Relaxed structures: Si0.9375Ge0.0625/Si0.6875Ge0.28125Sn0.03125 on Si0.03125Ge0.96875(110)

Each layer is strained to the substrate's lattice, and an alloy is one quasirandom cell.

Bulk Si0.9375Ge0.0625, strained in its (110) plane (2 Ge and 30 Si atoms), relaxed in r2SCAN+rVV10:
32
Lattice="7.9804 0 0 0 11.286 0 0 0 7.5841" pbc="T T T"
Si 3.987 5.623 0.949
Si 0 11.269 0.948
Si 1.997 4.244 0.951
Si 5.983 4.241 0.951
Si 0.003 5.603 0.971
Si 2 9.894 0.952
Si 5.981 9.891 0.953
Si 3.99 11.275 0.953
Si 0.004 1.429 2.84
Si 3.986 1.433 2.84
Si 1.999 2.807 2.839
Si 5.982 2.801 2.844
Si 0.002 7.059 2.841
Si 3.988 7.063 2.841
Si 1.995 8.448 2.843
Si 5.985 8.428 2.821
Si 0.026 0.006 4.74
Si 3.964 0.013 4.735
Si 1.997 4.241 4.737
Si 5.983 4.241 4.737
Si 0 5.608 4.717
Si 3.99 5.628 4.74
Si 2 9.897 4.736
Ge 5.981 9.901 4.735
Si 0.004 1.43 6.641
Si 3.986 1.43 6.641
Si 1.995 2.812 6.641
Si 5.985 2.806 6.636
Ge 0.003 7.069 6.639
Si 3.988 7.065 6.64
Si 2.022 8.472 6.637
Si 5.959 8.452 6.659

Bulk Si0.6875Ge0.28125Sn0.03125, strained in its (110) plane (9 Ge, 22 Si and 1 Sn atoms), relaxed in r2SCAN+rVV10:
32
Lattice="7.9804 0 0 0 11.286 0 0 0 7.7349" pbc="T T T"
Si 1.988 4.279 0.938
Si 3.975 5.597 0.933
Ge 7.977 11.235 0.934
Si 5.992 4.247 0.962
Si 0.016 5.617 0.966
Si 1.991 9.837 0.964
Si 5.991 9.814 0.958
Ge 3.996 11.23 0.988
Si 6.017 8.36 2.795
Ge 7.976 1.439 2.898
Si 3.998 1.454 2.872
Si 5.964 2.829 2.879
Ge 2.022 2.855 2.855
Si 0.016 7.037 2.874
Ge 3.97 7.041 2.879
Si 1.959 8.463 2.899
Ge 3.879 0.063 4.812
Ge 5.988 4.261 4.838
Si 7.977 5.684 4.833
Si 1.965 9.872 4.839
Sn 6.013 9.869 4.844
Si 0.113 0.074 4.87
Ge 1.991 4.282 4.863
Si 3.993 5.664 4.866
Si 0.022 1.46 6.775
Ge 3.972 1.482 6.797
Si 6.019 2.825 6.789
Si 1.964 2.854 6.812
Si 0.011 7.039 6.793
Si 3.975 7.043 6.79
Si 1.993 8.441 6.771
Si 5.983 8.334 6.874

A superlattice of the two layers (22 Ge, 104 Si and 2 Sn atoms), relaxed in r2SCAN:
128
Lattice="7.9804 0 0 0 11.286 0 0 0 30.638" pbc="T T T"
Si 5.993 4.252 0.942
Si 0.012 5.623 0.947
Si 1.991 9.881 0.938
Si 0.002 11.264 0.945
Si 1.988 4.258 0.983
Si 3.979 5.613 0.95
Si 5.99 9.874 0.976
Si 3.99 11.241 0.97
Si 0.003 1.423 2.837
Si 3.988 1.422 2.838
Si 1.997 2.796 2.844
Si 5.984 2.8 2.832
Si 0.001 7.064 2.834
Si 3.99 7.061 2.838
Si 1.995 8.444 2.837
Si 5.987 8.429 2.844
Si 0.025 0.004 4.739
Si 3.965 0.014 4.74
Si 1.999 4.233 4.737
Si 5.982 4.235 4.73
Si 0.001 5.6 4.705
Si 3.99 5.623 4.735
Si 2.001 9.896 4.73
Ge 5.98 9.9 4.751
Si 0.005 1.428 6.637
Si 3.985 1.43 6.643
Si 1.995 2.81 6.642
Si 5.986 2.804 6.634
Ge 0.004 7.062 6.633
Si 3.987 7.059 6.636
Si 2.022 8.469 6.632
Si 5.959 8.446 6.663
Si 1.998 4.241 8.534
Si 5.983 4.237 8.536
Si 3.986 5.621 8.531
Si 2 9.891 8.536
Si 5.981 9.887 8.535
Si 0 11.265 8.525
Si 3.991 11.272 8.534
Si 0.004 5.601 8.555
Si 0.005 1.424 10.415
Si 3.985 1.428 10.419
Si 1.998 2.802 10.416
Si 5.983 2.796 10.429
Si 0.003 7.059 10.427
Si 3.988 7.061 10.422
Si 1.996 8.448 10.432
Si 5.985 8.426 10.4
Si 0.026 0.004 12.315
Si 3.964 0.011 12.315
Si 1.998 4.237 12.307
Si 5.983 4.241 12.32
Si 0.002 5.603 12.303
Si 3.989 5.621 12.315
Si 2 9.893 12.333
Ge 5.981 9.899 12.309
Si 0.002 1.443 14.197
Si 3.988 1.442 14.204
Si 1.994 2.809 14.207
Si 5.986 2.812 14.224
Si 3.991 7.053 14.215
Ge 7.979 7.058 14.233
Si 5.956 8.435 14.215
Si 2.024 8.453 14.232
Si 5.982 4.235 16.139
Si 1.998 4.265 16.073
Si 3.983 5.608 16.1
Si 2 9.849 16.147
Si 5.981 9.831 16.101
Ge 7.976 11.24 16.105
Ge 3.996 11.265 16.138
Si 0.008 5.595 16.158
Si 6.016 8.357 17.933
Si 3.995 1.464 18.042
Ge 2.023 2.868 18.016
Si 0.018 7.032 18.047
Ge 7.978 1.445 18.069
Si 5.961 2.83 18.058
Ge 3.967 7.042 18.05
Si 1.959 8.468 18.074
Si 0.114 0.077 20.04
Ge 3.877 0.062 19.975
Ge 1.99 4.29 20.031
Ge 5.989 4.267 20.012
Si 3.993 5.669 20.04
Si 7.975 5.693 20.012
Si 1.962 9.871 20.013
Sn 6.015 9.866 19.993
Si 0.022 1.462 21.947
Si 1.992 8.445 21.944
Ge 3.973 1.482 21.964
Si 6.019 2.828 21.959
Si 1.964 2.856 21.979
Si 0.01 7.044 21.968
Si 3.976 7.048 21.962
Si 5.983 8.342 22.038
Si 1.989 4.281 23.842
Si 3.975 5.601 23.839
Ge 7.977 11.24 23.844
Si 5.992 4.25 23.864
Si 0.015 5.619 23.869
Si 1.991 9.84 23.868
Si 5.991 9.817 23.862
Ge 3.995 11.234 23.895
Si 6.018 8.362 25.7
Ge 7.974 1.444 25.811
Si 3.999 1.459 25.781
Si 5.963 2.835 25.781
Ge 2.022 2.861 25.765
Si 0.015 7.036 25.774
Ge 3.97 7.042 25.785
Si 1.957 8.464 25.797
Ge 3.878 0.065 27.72
Ge 5.988 4.261 27.742
Si 7.975 5.691 27.735
Si 1.963 9.874 27.73
Si 0.114 0.077 27.783
Ge 1.991 4.287 27.78
Si 3.994 5.672 27.779
Sn 6.015 9.866 27.758
Si 0.025 1.447 29.706
Ge 3.97 1.469 29.722
Si 6.018 2.82 29.688
Si 1.965 2.856 29.733
Si 0.014 7.048 29.688
Si 3.973 7.055 29.703
Si 1.99 8.46 29.663
Si 5.986 8.351 29.81
